Relaxed crystal structures

FeTh2N3 (Immm), relaxed in r2SCAN:
{"group": "Immm", "cell": {"a": 3.52, "b": 3.696, "c": 13.563}, "sites": [["Fe", "2a", 0, 0, 0], ["Th", "4i", 0, 0, 0.3549], ["N", "2d", 0.5, 0, 0.5], ["N", "4i", 0, 0, 0.1772]]}
